Relaxed surfaces of ThNi2B2C (I4/mmm)

Miller indices refer to the conventional cell with roughly a = 3.7 Å, c = 10.2 Å. A slab's termination, or an adsorbate's site, needn't be the most stable one. Unless it was free, the lattice is the bulk crystal's, which may come from another functional.

A (112) slab with C added as an adsorbate (8 B, 5 C, 8 Ni and 4 Th atoms), relaxed in RPBE with the first 13 atoms held:
25
Lattice="5.261 0 0 0 5.7469 0 0 0 24.0237" pbc="T T F"
B 0 3.166 6.804
C 0 4.593 7.118
Th 2.631 4.561 7.285
Ni 1.262 1.702 7.386
Ni 3.999 1.702 7.386
B 0 0.127 7.913
B 2.631 1.983 8.864
C 2.631 3.362 9.529
Ni 1.304 0.431 9.594
Ni 3.957 0.431 9.594
Th 0 3.351 9.657
B 2.631 4.685 10.28
B 0 0.788 11.244
Th 2.706 2.112 11.921
Ni 3.955 4.988 11.904
Ni 1.285 5.056 11.877
C 0.078 2.068 12.059
B 5.13 3.457 12.635
B 2.555 5.294 13.429
Ni 1.026 4.108 14.128
C 3.062 0.612 14.325
Ni 3.674 3.776 14.26
Th 0.334 1.12 14.429
B 2.929 1.951 14.897
C 1.995 3.025 15.2

A (112) slab with C added as an adsorbate (8 B, 5 C, 8 Ni and 4 Th atoms), relaxed in RPBE with the first 13 atoms held:
25
Lattice="5.261 0 0 0 5.7469 0 0 0 24.0237" pbc="T T F"
B 0 3.166 6.804
C 0 4.593 7.118
Th 2.631 4.561 7.285
Ni 1.262 1.702 7.386
Ni 3.999 1.702 7.386
B 0 0.127 7.913
B 2.631 1.983 8.864
C 2.631 3.362 9.529
Ni 1.304 0.431 9.594
Ni 3.957 0.431 9.594
Th 0 3.351 9.657
B 2.631 4.685 10.28
B 0 0.788 11.244
Ni 1.285 5.003 11.83
Ni 4.014 5.014 11.85
Th 2.565 2.138 12.003
C 5.214 2.045 12.104
B 0.029 3.466 12.672
B 2.703 5.169 13.252
Ni 3.991 3.986 14.2
Ni 1.275 4.158 14.239
C 2.213 0.201 14.461
Th 4.987 1.183 14.478
C 2.373 1.412 15.03
B 2.593 2.837 14.985

A (112) slab (8 B, 4 C, 8 Ni and 4 Th atoms), relaxed in RPBE with the first 13 atoms held:
24
Lattice="5.261 0 0 0 5.7469 0 0 0 24.0237" pbc="T T F"
B 0 3.166 6.804
C 0 4.593 7.118
Th 2.631 4.561 7.285
Ni 1.262 1.702 7.386
Ni 3.999 1.702 7.386
B 0 0.127 7.913
B 2.631 1.983 8.864
C 2.631 3.362 9.529
Ni 1.304 0.431 9.594
Ni 3.957 0.431 9.594
Th 0 3.351 9.657
B 2.631 4.685 10.28
B 0 0.788 11.244
Th 2.63 2.114 11.863
Ni 1.326 5.036 11.929
Ni 3.936 5.035 11.93
C 0 2.104 12.004
B 0 3.483 12.666
B 2.631 5.347 13.612
Ni 1.367 3.776 14.139
Ni 3.894 3.776 14.141
Th 0.001 0.914 14.244
C 2.631 0.887 14.397
B 2.63 2.312 14.719
